Relaxed point defects in K2SiTe5 (I4/mcm)

Each is one defect in a periodic cell, named by the atoms that it adds and removes. Nearby atoms may have rearranged, and its site needn't be the most stable one. Unless it was free, the lattice is the bulk crystal's, which may come from another functional.

One K vacancy (K11Si6Te30, charge -1), relaxed in r2SCAN:
47
Lattice="4.2576 4.2576 7.6871 -8.5151 8.5151 0 -12.7727 -4.2576 7.6871" pbc="T T T"
Te -1.446 2.954 2.217
Te -11.428 7.048 2.175
Te -5.727 1.423 2.284
Te -7.027 5.613 2.306
K -8.532 8.534 3.394
Si -4.287 -0.06 3.776
K -8.564 0.004 3.864
Si -8.469 4.205 3.871
K -4.225 4.197 3.862
Si -0.067 4.291 3.869
Te -5.746 7.024 5.238
Te -2.827 1.311 5.342
Te -14.249 7.027 5.326
Te -11.361 1.438 5.375
Te 1.302 2.777 5.382
Te -9.874 5.691 5.386
Te -1.474 5.722 5.437
Te -7.059 2.769 5.452
K -8.516 8.507 7.525
Te -4.258 0.002 7.679
Te -12.781 0.105 7.681
K -12.795 4.198 7.674
Te -0.084 4.225 7.655
Te -16.943 4.288 7.702
Te -8.515 4.255 7.677
K -4.22 4.315 7.684
Te -4.241 8.405 7.675
K -8.545 -0.001 7.841
Te -15.555 2.794 9.917
Te -9.967 5.741 9.916
Te -2.779 1.485 10.039
Te -7.159 2.825 9.973
Te -18.325 5.729 9.992
Te -5.663 7.079 9.988
Te -14.198 7.206 10.022
Te -11.284 1.485 10.129
Si -16.957 4.217 11.503
K -12.797 4.319 11.501
Si -8.557 4.309 11.496
K -8.463 8.51 11.498
Si -12.742 8.576 11.59
K -8.492 -0.029 11.976
Te -9.996 2.892 13.054
Te -15.571 5.56 13.146
Te -11.297 7.092 13.082
Te -5.606 1.469 13.183
K -12.766 4.243 15.364

One Si vacancy (K12Si5Te30, charge +2), loosely relaxed in r2SCAN:
47
Lattice="4.2576 4.2576 7.6871 -8.5151 8.5151 0 -12.7727 -4.2576 7.6871" pbc="T T T"
Te -7.063 5.776 2.403
Te -5.631 1.436 2.471
Te -11.184 7.221 2.705
K -3.929 4.255 3.806
Si -8.566 4.313 3.866
K -8.524 9.119 4.001
Si -4.291 0.087 4.167
Te -5.854 6.92 5.038
Te -11.395 1.483 5.158
Te -7.11 2.874 5.387
Te -9.979 5.797 5.378
Te -14.359 7.046 5.432
Te 0.121 4.511 5.5
Te -2.93 1.557 5.698
Te -6.667 10.897 6.423
Te -12.635 0.04 7.263
Te -17.155 4.289 7.528
Te -4.418 8.567 7.485
K -8.445 -0.146 7.627
Te -8.574 4.217 7.64
K -12.878 4.422 7.584
K -0.328 8.758 7.615
K -20.892 4.086 7.706
K -4.628 4.376 7.686
K -8.75 8.297 7.727
Te -12.943 8.455 7.83
Te -0.196 3.682 8.331
Te -11.119 1.661 9.373
Te -15.711 2.785 9.69
Te -7.114 2.819 9.815
Te -10.063 5.761 9.828
Te -18.556 5.748 9.859
Te -2.962 1.402 10.025
Te -14.35 7.024 9.997
Te -5.76 7.171 10.025
Te -13.063 0.005 10.477
Si -17.173 4.16 11.244
K -12.874 4.023 11.345
Si -8.59 4.31 11.269
K -4.301 4.282 11.482
Si -12.937 8.48 11.54
K -8.634 8.57 11.508
K -8.791 -0.086 11.57
Te -9.984 2.882 12.79
Te -15.722 5.447 12.909
Te -5.87 1.443 12.997
Te -11.518 7.023 13.08

One Si vacancy (K12Si5Te30, charge -2), relaxed in r2SCAN:
47
Lattice="4.2576 4.2576 7.6871 -8.5151 8.5151 0 -12.7727 -4.2576 7.6871" pbc="T T T"
Te -2.051 2.134 0.981
Te -6.979 5.765 2.439
Te -5.793 1.375 2.544
Te -11.426 6.977 2.51
K -3.696 4.075 3.749
K -8.701 8.931 3.742
K -8.524 -0.07 3.987
Si -4.343 -0.1 3.995
K -12.795 4.238 3.984
Si -8.421 4.31 3.951
Te -5.744 6.996 5.168
Te -11.344 1.408 5.347
Te -6.911 2.909 5.452
Te -9.799 5.796 5.485
Te -14.328 6.94 5.53
Te -2.914 1.303 5.591
Te 1.514 2.853 5.828
Te -1.483 5.933 5.963
Te -12.82 0.162 7.537
Te -17.139 4.159 7.625
Te -8.27 4.446 7.604
Te 0.211 4.536 7.638
K -4.102 12.326 7.644
K -8.589 0.475 7.742
K -12.348 4.242 7.745
K -8.079 8.512 7.726
Te -4.28 8.534 7.684
K -4.307 4.667 7.758
Te -12.878 8.401 7.828
Te -11.358 1.479 9.685
Te -15.584 2.791 9.866
Te -6.91 2.875 9.89
Te -18.535 5.691 9.907
Te -9.877 5.869 9.877
Te -14.299 7.002 10.043
Te -5.622 7.16 10.144
Te -11.395 9.875 10.126
Si -8.471 4.301 11.304
Si -17.077 4.205 11.354
K -8.749 -0.014 11.481
K -12.793 4.072 11.477
Si -12.873 8.424 11.604
Te -9.905 2.89 12.764
Te -15.706 5.574 13.005
Te -5.821 1.318 13.144
Te -11.422 6.984 13.123
K -13.049 4.52 15.335

One Si vacancy (K12Si5Te30, charge -4), relaxed in r2SCAN:
47
Lattice="4.2576 4.2576 7.6871 -8.5151 8.5151 0 -12.7727 -4.2576 7.6871" pbc="T T T"
Te -1.665 2.584 1.683
Te -5.759 1.384 2.38
Te -7.012 5.77 2.403
Te -11.389 7.004 2.386
K -3.992 4.173 3.738
K -8.622 8.713 3.721
Si -4.276 -0.03 3.846
K -8.498 0.003 3.922
K -12.745 4.258 3.921
Si -8.452 4.311 3.912
Te -11.251 1.496 5.271
Te -5.712 7.078 5.305
Te -2.848 1.389 5.419
Te -6.974 2.881 5.423
Te 1.46 2.67 5.503
Te -9.852 5.75 5.484
Te -14.234 7.038 5.458
Te -1.708 5.824 5.707
Te -0.198 4.097 7.259
K 3.812 4.081 7.613
K -0.104 8.213 7.64
K -8.815 0.411 7.735
K -12.368 3.959 7.738
Te -17.074 4.227 7.722
Te -8.347 4.379 7.651
K -4.18 4.383 7.708
Te -12.767 8.502 7.75
Te -4.28 8.569 7.736
K -8.29 8.702 7.652
Te -12.76 0.017 7.895
Te -11.289 1.488 9.915
Te -15.593 2.835 9.932
Te -6.958 2.879 9.925
Te -9.886 5.795 9.926
Te -18.49 5.709 9.967
Te -14.189 7.103 9.991
Te -5.611 7.177 9.996
Te -2.803 1.439 10.141
K -8.618 0.017 11.513
K -12.778 4.118 11.542
Si -17.017 4.285 11.476
Si -8.448 4.31 11.455
Si -12.799 8.491 11.625
Te -9.888 2.872 12.904
Te -15.604 5.693 13.025
Te -11.361 7.034 13.145
Te -5.745 1.394 13.157

One Si vacancy (K12Si5Te30, charge -1, atomic moments summing to 0.6 μB), relaxed in r2SCAN:
47
Lattice="4.2576 4.2576 7.6871 -8.5151 8.5151 0 -12.7727 -4.2576 7.6871" pbc="T T T"
Te -2.02 2.185 1.033
Te -6.976 5.766 2.441
Te -5.772 1.389 2.543
Te -11.402 6.992 2.519
K -3.694 4.096 3.78
K -8.675 8.939 3.761
Si -8.426 4.293 3.928
K -8.522 -0.072 3.965
Si -4.335 -0.086 4.013
K -12.805 4.235 3.954
Te -5.75 6.994 5.143
Te -11.341 1.41 5.329
Te -6.916 2.901 5.434
Te -9.812 5.785 5.45
Te -14.322 6.941 5.515
Te -2.903 1.308 5.606
Te 1.544 2.869 5.873
Te -1.458 5.929 6.03
Te -12.838 0.133 7.496
Te -17.122 4.176 7.621
Te -8.297 4.417 7.599
Te -4.288 8.545 7.649
K -8.533 0.438 7.73
K -12.373 4.306 7.734
Te 0.263 4.557 7.724
K -8.124 8.471 7.724
K -4.055 12.35 7.66
K -4.332 4.63 7.752
Te -12.882 8.408 7.828
Te -11.441 1.372 9.669
Te -15.57 2.796 9.853
Te -6.949 2.868 9.901
Te -18.52 5.706 9.898
Te -9.898 5.852 9.875
Te -14.307 7.01 10.049
Te -2.889 1.368 10.111
Te -5.618 7.137 10.118
Si -17.074 4.204 11.338
Si -8.489 4.308 11.31
K -8.726 -0.019 11.496
K -12.806 4.076 11.489
Si -12.868 8.428 11.597
Te -9.925 2.879 12.757
Te -15.705 5.571 12.993
Te -5.813 1.324 13.136
Te -11.423 6.989 13.121
K -13.075 4.558 15.36

One Si vacancy (K12Si5Te30, charge -3, atomic moments summing to 0.6 μB), relaxed in r2SCAN:
47
Lattice="4.2576 4.2576 7.6871 -8.5151 8.5151 0 -12.7727 -4.2576 7.6871" pbc="T T T"
Te -1.784 2.419 1.432
Te -11.404 7.021 2.419
Te -5.765 1.405 2.458
Te -6.979 5.778 2.454
K -3.864 4.135 3.737
K -8.637 8.814 3.732
Si -4.297 -0.045 3.908
K -12.76 4.269 3.945
Si -8.429 4.319 3.948
K -8.507 -0.027 3.961
Te -5.716 7.051 5.245
Te -11.28 1.485 5.276
Te -2.856 1.369 5.475
Te -6.95 2.893 5.456
Te -9.831 5.769 5.491
Te -14.268 7.013 5.5
Te 1.478 2.732 5.668
Te -1.608 5.855 5.769
Te 0.034 4.359 7.362
K -8.776 0.441 7.733
K -12.366 4.052 7.735
Te -17.106 4.185 7.654
Te -8.331 4.393 7.65
Te -4.268 8.538 7.749
K -8.219 8.557 7.735
K -0.252 8.563 7.663
K -4.298 12.395 7.667
Te -12.828 -0.022 7.776
K -4.259 4.511 7.757
Te -12.818 8.465 7.786
Te -11.392 1.414 9.868
Te -15.583 2.82 9.884
Te -6.953 2.883 9.926
Te -18.506 5.703 9.919
Te -9.89 5.823 9.931
Te -14.241 7.068 9.968
Te -5.595 7.186 10.046
Te -2.832 1.415 10.127
Si -17.038 4.257 11.406
Si -8.466 4.307 11.433
K -8.682 -0.006 11.478
K -12.78 4.114 11.474
Si -12.836 8.463 11.587
Te -9.929 2.84 12.825
Te -15.634 5.663 12.959
Te -5.79 1.342 13.136
Te -11.401 7.007 13.113

One Te vacancy (K12Si6Te29, charge +2), loosely relaxed in r2SCAN:
47
Lattice="4.2576 4.2576 7.6871 -8.5151 8.5151 0 -12.7727 -4.2576 7.6871" pbc="T T T"
K -8.271 8.223 0.027
Te -1.507 2.785 1.941
Te -5.694 1.467 2.194
Te -11.309 7.131 2.162
Te -7.022 5.759 2.42
Si -4.169 0.098 3.682
K -4.32 4.233 3.758
K -8.544 8.468 3.762
Si -8.475 4.305 3.926
Si -0.993 3.3 4.358
Te -5.601 -1.343 5.241
Te 1.265 2.732 5.331
Te -5.688 7.091 5.292
Te -2.723 1.525 5.383
Te -11.207 1.553 5.366
Te -7.063 2.828 5.433
Te -1.605 5.511 5.402
Te -9.928 5.702 5.466
K -8.226 -0.174 7.558
K -4.395 4.301 7.643
Te -0.021 4.258 7.649
K -12.952 4.545 7.554
K -8.435 8.439 7.643
Te -8.55 4.223 7.721
Te -16.99 4.27 7.684
Te -4.228 8.541 7.676
K -0.288 8.698 7.712
Te -12.59 0.21 7.751
Te -12.818 8.48 7.89
Te -15.571 2.821 9.88
Te -18.467 5.713 9.9
Te -5.583 7.213 9.905
Te -7.14 2.817 9.989
Te -9.967 5.652 10.013
Te -2.788 1.468 10.091
Te -14.153 7.132 10.056
Si -17.012 4.258 11.421
K -4.261 4.296 11.475
Si -8.378 4.394 11.533
K -8.452 8.541 11.471
K -8.647 0.056 11.559
K -12.708 4.069 11.56
Si -12.712 8.56 11.661
Te -15.54 5.696 12.896
Te -11.286 7.065 13.129
Te -5.676 1.45 13.158
Te -9.668 3.08 13.395

One Te vacancy (K12Si6Te29, charge -2), relaxed in r2SCAN:
47
Lattice="4.2576 4.2576 7.6871 -8.5151 8.5151 0 -12.7727 -4.2576 7.6871" pbc="T T T"
Te -5.735 1.43 2.217
Te -11.369 7.072 2.182
Te -1.546 2.711 2.256
Te -7.084 5.701 2.392
Si -4.262 -0.001 3.736
K -4.249 4.23 3.803
K -8.573 8.501 3.81
K -8.521 0.033 3.882
K -12.713 4.27 3.877
Si -8.51 4.26 3.955
Te -2.856 1.402 5.35
Te 1.389 2.805 5.298
Te -1.434 5.614 5.335
Te -14.204 7.071 5.296
Te -11.222 1.539 5.438
Te -5.7 7.071 5.362
Te -7.034 2.831 5.471
Te -9.922 5.701 5.509
Te -0.048 4.219 7.547
Te -4.241 0.011 7.619
K -8.634 0.175 7.716
K -12.598 4.119 7.721
Te -17.033 4.264 7.686
K -4.272 4.268 7.682
K -8.525 8.508 7.688
Te -8.465 4.292 7.83
Te -4.273 8.503 7.756
Te -11.514 1.269 9.719
Te -2.814 1.441 10.015
Te -15.613 2.867 9.954
Te -7.073 2.896 10.04
Te -18.479 5.703 9.986
Te -14.213 7.06 9.987
Te -5.662 7.118 10.028
Te -9.904 5.708 10.074
Si -12.84 -0.068 11.32
K -8.651 0.148 11.525
K -12.635 4.102 11.533
Si -17.007 4.298 11.541
Si -12.797 8.473 11.522
Si -8.442 4.328 11.737
Te -5.676 1.4 13.098
Te -15.584 5.706 13.074
Te -11.324 7.072 13.082
Te -9.767 2.982 13.331
K -8.676 0.126 15.336
K -12.615 4.066 15.338

One Te vacancy (K12Si6Te29, charge -4), relaxed in r2SCAN:
47
Lattice="4.2576 4.2576 7.6871 -8.5151 8.5151 0 -12.7727 -4.2576 7.6871" pbc="T T T"
Te -5.687 1.381 2.222
Te -1.555 2.721 2.25
Te -11.262 6.972 2.296
Te -7.083 5.705 2.384
Si -4.198 -0.059 3.731
K -4.287 4.183 3.809
K -8.527 8.541 3.821
K -8.483 0.077 3.869
K -12.759 4.226 3.879
Si -8.575 4.319 3.961
Te -1.539 5.733 5.228
Te 1.311 2.883 5.317
Te -14.207 7.066 5.303
Te -2.842 1.4 5.367
Te -11.21 1.527 5.442
Te -10.027 5.796 5.402
Te -5.694 7.06 5.39
Te -7.083 2.878 5.463
Te -4.254 0.02 7.622
Te -0.08 4.236 7.554
K -8.613 0.138 7.711
K -12.655 4.146 7.716
Te -17.031 4.267 7.685
K -4.277 4.264 7.683
K 4.109 4.355 7.653
K -8.524 8.504 7.688
Te -8.424 4.28 7.818
Te -4.264 8.5 7.753
Te -11.524 1.289 9.696
Te -2.82 1.454 9.987
Te -18.393 5.619 9.99
Te -14.246 7.075 9.971
Te -5.676 7.122 10.012
Te -15.469 2.731 10.108
Te -6.971 2.776 10.142
Te -9.821 5.63 10.054
Si -12.896 0 11.322
K -8.709 0.109 11.513
K -12.569 4.15 11.546
Si -12.873 8.552 11.517
Si -16.926 4.224 11.553
Si -8.383 4.258 11.733
Te -5.816 1.539 12.949
Te -15.548 5.697 13.097
Te -11.4 7.157 13.074
Te -9.753 2.959 13.352
K -12.635 4.092 15.339

One Te vacancy (K12Si6Te29, charge -1, atomic moments summing to 0.6 μB), relaxed in r2SCAN:
47
Lattice="4.2576 4.2576 7.6871 -8.5151 8.5151 0 -12.7727 -4.2576 7.6871" pbc="T T T"
Te -5.74 1.434 2.199
Te -11.354 7.057 2.166
Te -1.55 2.703 2.361
Te -7.076 5.699 2.41
Si -4.281 -0.025 3.695
K -4.269 4.25 3.819
K -8.543 8.481 3.829
K -8.497 0.014 3.862
K -12.741 4.292 3.862
Si -8.49 4.281 3.992
Te -2.856 1.397 5.284
Te -11.215 1.548 5.33
Te 1.398 2.805 5.341
Te -14.212 7.07 5.278
Te -1.443 5.627 5.366
Te -5.683 7.088 5.355
Te -7.03 2.826 5.491
Te -9.93 5.715 5.521
Te -4.255 0 7.617
Te -0.038 4.225 7.572
K -8.598 0.152 7.713
K -12.626 4.169 7.719
Te -17.033 4.26 7.685
K -4.271 4.267 7.681
K 4.122 4.341 7.653
K 0.107 8.345 7.66
K -8.525 8.51 7.687
Te -8.475 4.288 7.806
Te -4.253 8.513 7.755
Te -11.537 1.249 9.721
Te -15.599 2.849 9.93
Te -2.833 1.424 10.021
Te -7.07 2.883 10.006
Te -18.482 5.703 9.956
Te -9.915 5.709 10.037
Te -14.237 7.053 10.071
Te -5.659 7.121 10.088
Si -12.821 -0.05 11.401
K -8.66 0.155 11.523
K -12.628 4.095 11.536
Si -17.019 4.277 11.487
Si -12.784 8.493 11.578
Si -8.462 4.308 11.658
Te -15.561 5.717 12.989
Te -5.687 1.418 13.125
Te -11.319 7.071 13.113
Te -9.744 3.003 13.333

One Te vacancy (K12Si6Te29, charge -3, atomic moments summing to 0.6 μB), relaxed in r2SCAN:
47
Lattice="4.2576 4.2576 7.6871 -8.5151 8.5151 0 -12.7727 -4.2576 7.6871" pbc="T T T"
Te -5.718 1.404 2.212
Te -11.315 7.02 2.237
Te -1.551 2.713 2.25
Te -7.078 5.703 2.405
Si -4.232 -0.03 3.725
K -4.268 4.201 3.803
K -8.549 8.523 3.815
K -8.499 0.059 3.872
K -12.731 4.249 3.879
Si -8.542 4.29 3.968
Te -2.853 1.403 5.349
Te 1.339 2.849 5.31
Te -1.499 5.683 5.267
Te -14.21 7.068 5.287
Te -11.211 1.536 5.437
Te -5.693 7.074 5.379
Te -7.052 2.854 5.475
Te -9.975 5.751 5.462
Te -0.071 4.239 7.54
Te -4.248 0.015 7.609
K -8.624 0.162 7.712
K -12.641 4.154 7.72
Te -17.031 4.261 7.686
K -4.276 4.265 7.683
K 4.103 4.357 7.651
K 0.133 8.331 7.651
K -8.524 8.508 7.689
Te -8.434 4.277 7.836
Te -4.265 8.502 7.769
Te -11.517 1.28 9.705
Te -2.816 1.44 9.999
Te -15.532 2.788 10.042
Te -18.435 5.658 9.983
Te -14.224 7.066 9.973
Te -5.665 7.12 10.028
Te -7.01 2.827 10.105
Te -9.849 5.665 10.061
Si -12.873 -0.03 11.316
K -8.685 0.127 11.522
K -12.595 4.125 11.535
Si -16.962 4.26 11.543
Si -12.837 8.512 11.52
Si -8.407 4.287 11.741
Te -5.752 1.476 13.014
Te -15.578 5.703 13.093
Te -11.36 7.118 13.078
Te -9.761 2.966 13.344

One interstitial K atom (K13Si6Te30, charge +1), relaxed in r2SCAN:
49
Lattice="4.2576 4.2576 7.6871 -8.5151 8.5151 0 -12.7727 -4.2576 7.6871" pbc="T T T"
K -0.003 0.065 0.071
K -4.219 4.274 0.075
Te -5.685 1.482 2.338
Te -11.289 7.117 2.326
Te -1.443 2.85 2.388
Te -7.005 5.79 2.425
Si -4.213 0.048 3.84
K -12.72 4.177 3.882
Si -8.452 4.335 3.938
K -4.22 4.269 3.92
K -8.517 8.577 3.911
Si -0.091 4.187 4.055
Te -11.598 1.131 5.196
Te -14.231 7.063 5.252
Te -5.688 7.105 5.375
Te -2.846 1.411 5.495
Te 1.456 2.817 5.534
Te -7.03 2.888 5.509
Te -9.875 5.757 5.539
Te -1.453 5.694 5.579
K -10.187 2.631 7.576
Te -7.988 4.808 7.648
K -8.079 -0.56 7.745
Te -12.89 -0.117 7.657
Te -17.068 4.215 7.747
K -4.063 4.321 7.746
Te -4.228 8.567 7.736
K -8.386 8.747 7.748
Te 0.032 4.295 7.796
K -13.375 4.714 7.755
Te -12.751 8.543 7.755
Te -7.129 2.731 9.739
Te -10.028 5.682 9.774
Te -15.596 2.836 9.991
Te -18.464 5.702 9.995
Te -2.764 1.484 10.109
Te -14.138 7.174 10.117
Te -5.601 7.19 10.062
Te -11.404 1.38 10.273
Si -8.683 4.08 11.248
Si -17.01 4.28 11.54
K -4.347 4.286 11.537
K -8.464 -0.057 11.573
K -12.845 4.31 11.564
Si -12.722 8.565 11.677
Te -10.108 2.672 12.845
Te -5.677 1.453 13.203
Te -15.613 5.673 13.15
Te -11.3 7.071 13.163

One interstitial Si atom (K12Si7Te30, charge +2), relaxed in r2SCAN:
49
Lattice="4.2576 4.2576 7.6871 -8.5151 8.5151 0 -12.7727 -4.2576 7.6871" pbc="T T T"
K -4.238 4.254 0.039
Te -6.962 5.767 2.101
Te -1.471 2.78 2.378
Te -11.36 7.048 2.404
Te -5.78 1.452 2.493
Si -8.422 4.231 3.472
K -4.161 4.32 3.821
K -8.485 8.549 3.826
Si -4.281 -0.039 3.948
K -12.736 4.154 3.913
Si -0.066 4.197 3.947
Te -6.959 2.798 5.059
Te -9.748 5.661 5.159
Te -5.656 7.114 5.27
Te -14.282 7.015 5.404
Te -2.849 1.355 5.501
Te -1.429 5.645 5.542
Te -11.415 1.382 5.6
Te 1.396 2.807 5.555
Te -7.886 4.815 7.096
Te -4.201 8.521 7.514
K -12.747 -4.228 7.732
K -8.465 -0.306 7.742
K -3.955 4.163 7.727
Te 0 4.234 7.706
Te -17.054 4.252 7.711
K -8.538 8.727 7.746
Te -12.866 -0.057 7.844
K -13.084 4.371 7.757
Te -12.793 8.477 7.786
Si -9.529 3.474 8.568
Te -5.697 7.057 9.787
Te -15.576 2.858 9.926
Te -7.406 2.837 10.014
Te -18.493 5.765 10.01
Te -11.404 1.374 10.106
Te -2.822 1.43 10.135
Te -10.027 5.6 10.123
Te -14.228 7.109 10.053
K -4.462 4.226 11.545
Si -16.996 4.313 11.456
K -8.554 -0.016 11.629
K -12.835 4.223 11.613
Si -12.824 8.508 11.628
Si -8.623 4.243 11.787
Te -15.589 5.699 13.071
Te -5.738 1.412 13.173
Te -10.08 2.733 13.215
Te -11.394 7.075 13.198

One interstitial Si atom (K12Si7Te30, charge +4), loosely relaxed in r2SCAN:
49
Lattice="4.2576 4.2576 7.6871 -8.5151 8.5151 0 -12.7727 -4.2576 7.6871" pbc="T T T"
Te -11.498 7.118 2.079
Te -5.794 1.435 2.233
Te -7.097 5.784 2.345
Te -1.722 2.632 2.43
Si -4.316 0.033 3.742
Si -8.45 4.245 3.837
Si -0.169 4.178 3.814
K -4.372 4.305 3.776
K -8.58 8.429 3.828
Si -4.39 8.544 3.831
K -8.5 0.069 3.91
K -12.645 4.219 3.893
Te -2.798 1.461 5.177
Te -1.577 5.772 5.158
Te 1.301 2.801 5.326
Te -14.164 7.037 5.295
Te -5.781 7.07 5.346
Te -7 2.862 5.389
Te -9.815 5.58 5.554
Te -11.264 1.34 5.659
Te -0.111 4.292 7.617
K -0.603 8.38 7.631
K -4.402 12.48 7.644
Si -11.306 -0.359 7.746
Te -13.832 -0.018 7.721
K -7.853 0.268 7.674
Te -8.403 4.223 7.73
K -4.194 4.2 7.668
K -12.555 4.521 7.694
Te -16.699 4.733 7.7
K -8.571 8.523 7.695
Te -4.344 8.557 7.674
Te -12.656 8.477 7.753
Te -11.557 1.364 9.847
Te -15.754 2.936 9.821
Te -18.529 5.718 9.88
Te -5.631 7.148 9.93
Te -14.04 7.164 9.938
Te -2.705 1.504 10.147
Te -9.793 5.631 10.141
Te -6.967 2.707 10.292
K -8.615 -0.092 11.461
K -12.77 4.331 11.501
Si -12.655 8.536 11.598
Si -8.443 4.188 11.701
Te -15.661 5.7 12.968
Te -5.728 1.351 13.138
Te -10.054 2.683 13.08
Te -11.288 7.163 13.235

One interstitial Si atom (K12Si7Te30, charge -2), relaxed in r2SCAN:
49
Lattice="4.2576 4.2576 7.6871 -8.5151 8.5151 0 -12.7727 -4.2576 7.6871" pbc="T T T"
Te -5.649 1.525 2.308
Te -6.909 5.813 2.341
Te -11.257 7.165 2.283
Te -1.37 2.813 2.367
Si -4.175 0.107 3.82
K -4.16 4.264 3.836
K -8.408 8.629 3.845
K -12.558 4.31 4.015
Si -8.378 4.468 3.979
Si 0.004 4.127 4.084
Te -11.37 1.246 5.214
Te -5.703 -1.326 5.281
Te -5.6 7.093 5.28
Te -2.774 1.469 5.447
Te -9.775 5.973 5.421
Te -1.439 5.671 5.516
Te -7.011 3.022 5.557
Te 1.513 2.726 5.651
Te -12.72 -0.042 7.602
Si -8.338 4.492 7.647
K -12.727 -3.928 7.697
K -8.549 0.045 7.681
Te -4.213 0.13 7.697
Te -10.383 2.971 7.677
Te -16.912 4.243 7.658
K -4.235 4.433 7.662
K -13.173 4.862 7.682
K -8.266 8.413 7.74
Te -4.108 8.557 7.728
Te 0.061 4.273 7.797
Te -7.03 2.879 9.613
Te -15.484 2.835 9.888
Te -9.814 5.933 9.878
Te -2.696 1.52 10.047
Te -18.339 5.754 10
Te -14.134 7.242 10.027
Te -5.523 7.286 10.076
Te -11.338 1.288 10.222
Si -8.5 4.214 11.213
K -12.651 4.309 11.335
Si -16.888 4.282 11.475
K -4.258 4.353 11.476
K -8.381 -0.021 11.57
Si -12.662 8.583 11.586
Te -9.972 2.725 12.765
Te -5.569 1.498 13.127
Te -15.443 5.631 13.072
Te -11.21 7.098 13.08
K -12.448 4.035 15.279

One interstitial Si atom (K12Si7Te30, charge -4), relaxed in r2SCAN:
49
Lattice="4.2576 4.2576 7.6871 -8.5151 8.5151 0 -12.7727 -4.2576 7.6871" pbc="T T T"
K -8.47 8.53 0.082
Te -6.883 5.968 2.18
Te -5.606 1.453 2.298
Te -1.479 2.841 2.296
Te -11.209 7.019 2.385
Si -8.908 4.544 3.289
Si -4.114 0.084 3.838
K -8.327 8.615 3.786
Si -0.084 4.3 3.915
K -4.443 4.3 3.978
Te -7.576 3.044 5.025
Te -2.592 1.593 5.14
Te -10.179 6.05 5.08
Te -11.289 1.414 5.293
Te -1.581 5.777 5.296
Te -5.622 -1.3 5.368
Te -5.584 7.228 5.406
Te 1.374 2.848 5.489
Te -8.982 3.97 7.39
K -8.975 8.214 7.637
K -8.053 0.203 7.684
K -3.342 3.806 7.682
Te -4.141 8.587 7.697
Te -12.796 0.027 7.801
Te 0.164 4.273 7.762
Te -16.786 4.375 7.819
K -12.921 4.845 7.778
K -0.11 8.422 7.767
Te -12.725 8.541 7.801
Si -6.55 4.182 8.197
Te -6.18 6.456 9.271
Te -15.453 2.87 10.021
Te -10.038 5.449 10.011
Te -18.28 5.838 9.985
Te -11.355 1.43 10.095
Te -7.045 2.632 10.243
Te -11.37 9.825 10.164
Te -14.342 7.023 10.426
K -4.286 4.295 11.401
K -8.465 8.34 11.444
Si -16.904 4.344 11.542
Si -8.527 4.195 11.636
K -8.583 0.028 11.742
K -12.723 4.248 11.683
Si -12.84 8.487 11.809
Te -15.504 5.77 13.191
Te -5.663 1.53 13.316
Te -9.997 2.791 13.253
Te -11.268 7.081 13.283

One interstitial Si atom (K12Si7Te30, charge +3, atomic moments summing to 0.6 μB), loosely relaxed in r2SCAN:
49
Lattice="4.2576 4.2576 7.6871 -8.5151 8.5151 0 -12.7727 -4.2576 7.6871" pbc="T T T"
Te -11.412 7.068 2.141
Te -5.759 1.414 2.212
Te -7.062 5.777 2.386
Te -1.703 2.634 2.487
Si -4.281 -0.002 3.719
K -4.35 4.304 3.844
K -8.539 8.431 3.841
Si -4.349 8.529 3.828
K -8.526 0.067 3.881
K -12.663 4.211 3.875
Si -0.122 4.173 3.854
Si -8.476 4.28 3.875
Te -2.78 1.456 5.164
Te 1.382 2.792 5.326
Te -1.487 5.708 5.309
Te -14.175 7.04 5.273
Te -7.052 2.855 5.42
Te -5.748 7.077 5.38
Te -9.89 5.648 5.495
Te -11.293 1.369 5.592
K -7.908 0.157 7.645
Te -0.066 4.244 7.627
Si -11.358 -0.311 7.692
Te -13.888 -0.039 7.689
Te -8.491 4.239 7.738
K -4.214 4.182 7.693
K -12.639 4.518 7.658
Te -16.783 4.585 7.722
K -8.569 8.537 7.694
K -0.57 8.482 7.668
Te -4.32 8.568 7.697
K -4.363 12.515 7.667
Te -12.676 8.475 7.783
Te -11.559 1.371 9.849
Te -15.71 2.874 9.891
Te -18.513 5.71 9.909
Te -5.618 7.163 9.925
Te -14.046 7.171 9.957
Te -7.047 2.82 10.087
Te -9.883 5.677 10.087
Te -2.711 1.504 10.154
K -8.548 -0.034 11.436
K -12.803 4.288 11.495
Si -8.47 4.24 11.606
Si -12.665 8.547 11.635
Te -10.035 2.7 13.011
Te -15.64 5.718 12.96
Te -5.684 1.378 13.171
Te -11.287 7.113 13.203

One interstitial Si atom (K12Si7Te30, charge -1, atomic moments summing to 0.6 μB), relaxed in r2SCAN:
49
Lattice="4.2576 4.2576 7.6871 -8.5151 8.5151 0 -12.7727 -4.2576 7.6871" pbc="T T T"
Te -5.62 1.533 2.304
Te -6.915 5.803 2.346
Te -11.246 7.163 2.273
Te -1.34 2.867 2.402
Si -4.167 0.095 3.815
K -4.154 4.272 3.862
K -8.403 8.639 3.857
K -12.569 4.259 4.025
Si -8.392 4.439 3.95
Si 0.029 4.207 4.078
Te -5.697 -1.344 5.259
Te -11.377 1.11 5.253
Te -5.621 7.081 5.287
Te -9.79 5.943 5.405
Te -2.771 1.451 5.458
Te -1.405 5.731 5.511
Te 1.539 2.801 5.608
Te -7.022 3.015 5.559
K -16.729 -0.163 7.64
Te -12.737 -0.093 7.636
Te -10.374 3.061 7.579
Si -8.264 4.54 7.596
K -12.696 -3.986 7.713
K -8.489 0.009 7.67
Te -4.206 0.116 7.696
Te -16.937 4.255 7.675
K -4.166 4.399 7.665
K -13.256 4.875 7.707
K -8.261 8.418 7.74
Te -4.131 8.552 7.715
Te 0.091 4.299 7.791
Te -7.055 2.88 9.593
Te -15.506 2.848 9.904
Te -9.876 5.894 9.869
Te -18.348 5.762 9.995
Te -2.678 1.503 10.051
Te -14.131 7.247 10.05
Te -5.538 7.242 10.082
Te -11.289 1.324 10.168
Si -8.53 4.211 11.172
K -12.703 4.327 11.4
Si -16.922 4.283 11.484
K -4.233 4.331 11.451
K -8.361 -0.019 11.568
Si -12.656 8.587 11.601
Te -9.976 2.722 12.73
Te -5.567 1.506 13.128
Te -15.5 5.632 13.114
Te -11.23 7.102 13.119
